Relaxed surfaces of ErOF (P21/c)

Miller indices refer to the conventional cell with roughly a = 5.5 Å, b = 5.4 Å, c = 5.5 Å, beta = 99.9°. A slab's termination, or an adsorbate's site, needn't be the most stable one. Unless it was free, the lattice is the bulk crystal's, which may come from another functional.

A (100) slab (8 Er, 8 F and 8 O atoms), relaxed in r2SCAN:
24
Lattice="5.4249 0 0 0 5.5209 0 0 0 25.5697" pbc="T T F"
F 3.969 0.078 7.744
F 4.168 2.839 7.744
Er 5.168 1.381 9.042
Er 2.969 4.142 9.042
O 1.346 0.004 9.789
O 1.366 2.765 9.789
O 4.055 2.737 10.381
O 4.082 5.497 10.381
Er 2.519 1.35 11.128
Er 0.194 4.11 11.128
F 0.947 2.343 12.457
F 1.765 5.104 12.457
F 3.659 1.364 13.113
F 4.478 4.124 13.113
Er 5.231 2.357 14.442
Er 2.906 5.118 14.442
O 1.343 0.971 15.189
O 1.37 3.731 15.189
O 4.079 0.943 15.781
O 4.059 3.703 15.781
Er 2.456 2.326 16.527
Er 0.257 5.087 16.527
F 1.456 0.868 17.826
F 1.257 3.629 17.826

A (11-1) slab (16 Er, 16 F and 16 O atoms), relaxed in r2SCAN:
48
Lattice="7.106 0 0 3.5538 6.8761 0 0 0 27.8353" pbc="T T F"
F 5.547 3.233 7.754
O 1.698 2.406 8.061
O 3.683 5.746 8.152
Er 3.515 3.587 8.551
Er 1.663 0.359 8.718
F 6.863 5.596 8.722
F 3.92 1.236 8.808
Er 7.191 3.294 9.219
Er 8.988 6.518 9.178
O 6.959 1.129 9.672
O 9.058 4.432 9.855
F 4.937 3.727 10.249
F 2.116 0.502 10.925
O 8.728 6.728 11.336
O 7.258 3.158 11.489
Er 7.046 0.987 11.871
Er 8.81 4.612 12.03
F 3.868 5.592 12.239
F 3.212 2.965 12.326
Er 5.391 3.935 12.466
Er 3.621 0.712 12.642
O 6.937 5.412 12.988
O 5.496 1.832 13.163
F 1.471 1.124 13.506
F 9.187 4.84 14.329
O 5.162 4.132 14.672
O 3.721 0.552 14.847
Er 7.037 5.252 15.194
Er 5.268 2.029 15.369
F 7.446 2.999 15.509
F 6.79 0.372 15.596
Er 1.848 1.352 15.805
Er 3.612 4.977 15.964
O 3.4 2.806 16.346
O 5.484 6.112 16.499
F 8.542 5.462 16.91
F 5.722 2.237 17.586
O 1.6 1.532 17.981
O 3.699 4.835 18.164
Er 3.467 2.67 18.616
Er 5.224 6.322 18.658
F 6.739 4.728 19.027
F 3.795 0.367 19.113
Er 8.995 5.605 19.118
Er 7.143 2.377 19.285
O 6.976 0.218 19.684
O 1.854 3.558 19.775
F 5.111 2.731 20.081

A (111) slab (16 Er, 16 F and 16 O atoms), relaxed in r2SCAN:
48
Lattice="7.7402 0 0 -3.1268 7.0797 0 0 0 26.6213" pbc="T T F"
F 0.953 0.916 7.796
O -0.275 5.275 8.044
F 5.945 2.147 8.243
O 3.641 5.1 8.209
Er 6.884 0.154 8.839
Er 5.642 4.316 8.753
Er 1.622 4.567 8.89
Er 2.68 0.17 8.99
F 2.505 2.513 9.448
O 1.666 6.653 9.438
O -2.179 6.251 9.814
F -0.209 3.666 10.116
F 4.889 3.447 10.672
O 6.792 0.749 10.94
F 2.2 4.617 11.113
O 2.924 0.466 11.199
Er 1.83 6.842 11.684
Er 3.037 2.601 11.782
Er -2.236 6.95 11.88
Er -1.026 2.727 11.959
O 1.003 2.018 12.433
F -1.381 4.956 12.502
O 4.882 1.708 12.719
F 3.669 6.161 13.041
F 1.08 5.874 13.58
O 2.994 3.248 13.902
F -1.61 7.079 14.119
O -0.867 2.937 14.188
Er 1.161 2.229 14.662
Er -0.755 5.085 14.742
Er 4.839 2.354 14.839
Er 2.919 5.193 14.938
O 4.952 4.489 15.422
F 5.676 0.338 15.508
O 1.084 4.207 15.681
F 2.987 1.509 15.95
F 0.345 1.29 16.505
O -0.812 5.784 16.807
F 5.371 2.442 17.174
O 3.083 5.382 17.183
Er 5.196 4.785 17.631
Er 6.254 0.388 17.731
Er 0.992 4.801 17.782
Er 2.234 0.64 17.869
F 1.931 2.808 18.378
O 1.108 6.935 18.412
O -2.716 6.76 18.577
F -0.818 4.039 18.826
